Relaxed crystal structures

AcB2Cl (I4/mmm), relaxed in r2SCAN+rVV10:
{"group": "I4/mmm", "cell": {"a": 4.143, "c": 16.899}, "sites": [["Ac", "4e", 0, 0, 0.1134], ["Cl", "4e", 0, 0, 0.3046], ["B", "8j", 0.2017, 0.5, 0]]}

AcB2Cl (Immm), relaxed in r2SCAN+rVV10:
{"group": "Immm", "cell": {"a": 3.987, "b": 4.269, "c": 16.997}, "sites": [["Ac", "4i", 0, 0, 0.1139], ["Cl", "4i", 0, 0, 0.3045], ["B", "4f", 0.2226, 0.5, 0], ["B", "4h", 0.5, 0.1888, 0]]}

AcOCl (R-3m), relaxed in r2SCAN+rVV10:
{"group": "R-3m", "cell": {"a": 4.228, "c": 28.592}, "sites": [["Ac", "6c", 0, 0, 0.3883], ["O", "6c", 0, 0, 0.3019], ["Cl", "6c", 0, 0, 0.1174]]}

AcOI2 (C2/m), relaxed in r2SCAN+rVV10:
{"group": "C2/m", "cell": {"a": 6.069, "b": 6.152, "c": 13.981, "beta": 102.78}, "sites": [["Ac", "4i", 0.2966, 0, 0.0903], ["O", "4g", 0, 0.2497, 0], ["I", "4i", 0.8654, 0, 0.2252], ["I", "4i", 0.5965, 0, 0.4214]]}

AcBiO3 (P4/nmm), relaxed in r2SCAN+rVV10:
{"group": "P4/nmm", "origin": 2, "cell": {"a": 4.119, "c": 10.345}, "sites": [["Ac", "2c", 0.25, 0.25, 0.1297], ["O", "2a", 0.75, 0.25, 0], ["O", "4f", 0.75, 0.25, 0.3083], ["Bi", "2c", 0.25, 0.25, 0.6112]]}
